Relaxed crystal structures

GeAs4Te7 (P-3m1), relaxed in optB86b-vdW:
{"group": "P-3m1", "cell": {"a": 4.105, "c": 22.757}, "sites": [["Ge", "1a", 0, 0, 0], ["As", "2d", "1/3", "2/3", 0.1592], ["As", "2d", "1/3", "2/3", 0.4196], ["Te", "1b", 0, 0, 0.5], ["Te", "2c", 0, 0, 0.2287], ["Te", "2d", "1/3", "2/3", 0.6507], ["Te", "2d", "1/3", "2/3", 0.9226]]}

CdSb4Te7 (P-3m1), relaxed in optB86b-vdW:
{"group": "P-3m1", "cell": {"a": 4.324, "c": 23.417}, "sites": [["Cd", "1a", 0, 0, 0], ["Sb", "2d", "1/3", "2/3", 0.1571], ["Sb", "2d", "1/3", "2/3", 0.416], ["Te", "1b", 0, 0, 0.5], ["Te", "2c", 0, 0, 0.2291], ["Te", "2d", "1/3", "2/3", 0.6571], ["Te", "2d", "1/3", "2/3", 0.9279]]}

PbBi4Te7 (P-3m1), relaxed in optB86b-vdW:
{"group": "P-3m1", "cell": {"a": 4.443, "c": 24.286}, "sites": [["Pb", "1a", 0, 0, 0], ["Bi", "2d", "1/3", "2/3", 0.1646], ["Bi", "2d", "1/3", "2/3", 0.4166], ["Te", "1b", 0, 0, 0.5], ["Te", "2c", 0, 0, 0.235], ["Te", "2d", "1/3", "2/3", 0.6543], ["Te", "2d", "1/3", "2/3", 0.9191]]}

CaSb4Te7 (P-3m1), relaxed in optB86b-vdW:
{"group": "P-3m1", "cell": {"a": 4.339, "c": 24.038}, "sites": [["Ca", "1a", 0, 0, 0], ["Sb", "2d", "1/3", "2/3", 0.1627], ["Sb", "2d", "1/3", "2/3", 0.4182], ["Te", "1b", 0, 0, 0.5], ["Te", "2c", 0, 0, 0.2325], ["Te", "2d", "1/3", "2/3", 0.6526], ["Te", "2d", "1/3", "2/3", 0.9212]]}

SnSb4Te7 (P-3m1), relaxed in optB86b-vdW:
{"group": "P-3m1", "cell": {"a": 4.344, "c": 23.855}, "sites": [["Sn", "1a", 0, 0, 0], ["Sb", "2d", "1/3", "2/3", 0.163], ["Sb", "2d", "1/3", "2/3", 0.4176], ["Te", "1b", 0, 0, 0.5], ["Te", "2c", 0, 0, 0.2337], ["Te", "2d", "1/3", "2/3", 0.6538], ["Te", "2d", "1/3", "2/3", 0.9203]]}

SnTe (Fm-3m), relaxed in optB86b-vdW:
{"group": "Fm-3m", "cell": {"a": 6.358}, "sites": [["Sn", "4a", 0, 0, 0], ["Te", "4b", 0.5, 0.5, 0.5]]}

PbSb4Te7 (P-3m1), relaxed in optB86b-vdW:
{"group": "P-3m1", "cell": {"a": 4.355, "c": 23.983}, "sites": [["Pb", "1a", 0, 0, 0], ["Sb", "2d", "1/3", "2/3", 0.1659], ["Sb", "2d", "1/3", "2/3", 0.4183], ["Te", "1b", 0, 0, 0.5], ["Te", "2c", 0, 0, 0.2359], ["Te", "2d", "1/3", "2/3", 0.6525], ["Te", "2d", "1/3", "2/3", 0.9161]]}

Bi4SnTe7 (P-3m1), relaxed in optB86b-vdW:
{"group": "P-3m1", "cell": {"a": 4.429, "c": 24.175}, "sites": [["Bi", "2d", "1/3", "2/3", 0.1621], ["Bi", "2d", "1/3", "2/3", 0.4159], ["Sn", "1a", 0, 0, 0], ["Te", "1b", 0, 0, 0.5], ["Te", "2c", 0, 0, 0.2334], ["Te", "2d", "1/3", "2/3", 0.6557], ["Te", "2d", "1/3", "2/3", 0.9229]]}

HgSb4Te7 (P-3m1), relaxed in optB86b-vdW:
{"group": "P-3m1", "cell": {"a": 4.342, "c": 23.294}, "sites": [["Hg", "1a", 0, 0, 0], ["Sb", "2d", "1/3", "2/3", 0.1575], ["Sb", "2d", "1/3", "2/3", 0.4156], ["Te", "1b", 0, 0, 0.5], ["Te", "2c", 0, 0, 0.2304], ["Te", "2d", "1/3", "2/3", 0.6578], ["Te", "2d", "1/3", "2/3", 0.9257]]}

Bi4GeTe7 (P-3m1), relaxed in optB86b-vdW:
{"group": "P-3m1", "cell": {"a": 4.381, "c": 24.039}, "sites": [["Bi", "2d", "1/3", "2/3", 0.1552], ["Bi", "2d", "1/3", "2/3", 0.4145], ["Ge", "1a", 0, 0, 0], ["Te", "1b", 0, 0, 0.5], ["Te", "2c", 0, 0, 0.228], ["Te", "2d", "1/3", "2/3", 0.6584], ["Te", "2d", "1/3", "2/3", 0.9315]]}

MgSb4Te7 (P-3m1), relaxed in optB86b-vdW:
{"group": "P-3m1", "cell": {"a": 4.307, "c": 23.644}, "sites": [["Mg", "1a", 0, 0, 0], ["Sb", "2d", "1/3", "2/3", 0.1555], ["Sb", "2d", "1/3", "2/3", 0.4163], ["Te", "1b", 0, 0, 0.5], ["Te", "2c", 0, 0, 0.2269], ["Te", "2d", "1/3", "2/3", 0.6563], ["Te", "2d", "1/3", "2/3", 0.9309]]}

Bi4CdTe7 (P-3m1), relaxed in optB86b-vdW:
{"group": "P-3m1", "cell": {"a": 4.408, "c": 23.898}, "sites": [["Bi", "2d", "1/3", "2/3", 0.1556], ["Bi", "2d", "1/3", "2/3", 0.4146], ["Cd", "1a", 0, 0, 0], ["Te", "1b", 0, 0, 0.5], ["Te", "2c", 0, 0, 0.2277], ["Te", "2d", "1/3", "2/3", 0.6581], ["Te", "2d", "1/3", "2/3", 0.9307]]}

Bi4MgTe7 (P-3m1), relaxed in optB86b-vdW:
{"group": "P-3m1", "cell": {"a": 4.386, "c": 24.018}, "sites": [["Bi", "2d", "1/3", "2/3", 0.1544], ["Bi", "2d", "1/3", "2/3", 0.4146], ["Mg", "1a", 0, 0, 0], ["Te", "1b", 0, 0, 0.5], ["Te", "2c", 0, 0, 0.2263], ["Te", "2d", "1/3", "2/3", 0.6581], ["Te", "2d", "1/3", "2/3", 0.9333]]}

Bi4GeTe7 (P-3m1), relaxed in r2SCAN+D4:
{"group": "P-3m1", "cell": {"a": 4.367, "c": 24.599}, "sites": [["Bi", "2d", "1/3", "2/3", 0.1517], ["Bi", "2d", "1/3", "2/3", 0.4163], ["Ge", "1a", 0, 0, 0], ["Te", "1b", 0, 0, 0.5], ["Te", "2c", 0, 0, 0.2219], ["Te", "2d", "1/3", "2/3", 0.6538], ["Te", "2d", "1/3", "2/3", 0.933]]}
